Relaxed structures: P63/mmc Co(0001) on P-4m2 AlInAs2(100) [zincblende (110)]

10 cells of Co(0001) on 2 of AlInAs2(100), with [1-100] along [010]; the film is strained by −3.1% and −4.3% in the plane and +4.1% along its normal. The learned potential PET-MAD placed the film on the substrate, for up to three pairs of terminations. DFT then relaxed up to 6 Å on each side of the interface, with the rest of the substrate held and the rest of the film rigid, and the same atoms of each slab alone.

The slab of P-4m2 AlInAs2(100) [zincblende (110)] alone (12 Al, 24 As and 12 In atoms), relaxed in r2SCAN+rVV10:
48
Lattice="4.1398 0 0 0 11.7964 0 0 0 38.4" pbc="T T F"
As 2.068 4.077 7.584
As 2.068 9.975 7.584
In 4.138 5.458 8.239
In 4.138 11.357 8.239
As 0.001 1.599 9.83
Al 2.072 2.947 9.766
As 0.001 7.498 9.83
Al 2.072 8.846 9.766
As 2.074 4.267 11.888
In 0.004 5.884 11.926
As 2.074 10.165 11.888
In 0.004 11.782 11.926
As 0 1.601 13.972
Al 2.07 2.949 13.972
As 0 7.499 13.972
Al 2.07 8.847 13.972
In 0 0 16.041
As 2.07 4.297 16.041
In 0 5.898 16.041
As 2.07 10.195 16.041
As 0 1.601 18.111
Al 2.07 2.949 18.111
As 0 7.499 18.111
Al 2.07 8.847 18.111
In 0 0 20.181
As 2.07 4.297 20.181
In 0 5.898 20.181
As 2.07 10.195 20.181
As 0 1.601 22.251
Al 2.07 2.949 22.251
As 0 7.499 22.251
Al 2.07 8.847 22.251
In 0 0 24.321
As 2.07 4.297 24.321
In 0 5.898 24.321
As 2.07 10.195 24.321
As 4.138 1.569 26.431
Al 2.068 2.936 26.364
As 4.138 7.467 26.431
Al 2.068 8.834 26.364
As 2.067 4.323 28.416
As 2.067 10.221 28.416
In 4.137 0.031 28.599
In 4.137 5.93 28.599
Al 2.067 2.538 30.071
Al 2.067 8.436 30.071
As 4.136 1.46 30.839
As 4.136 7.358 30.838
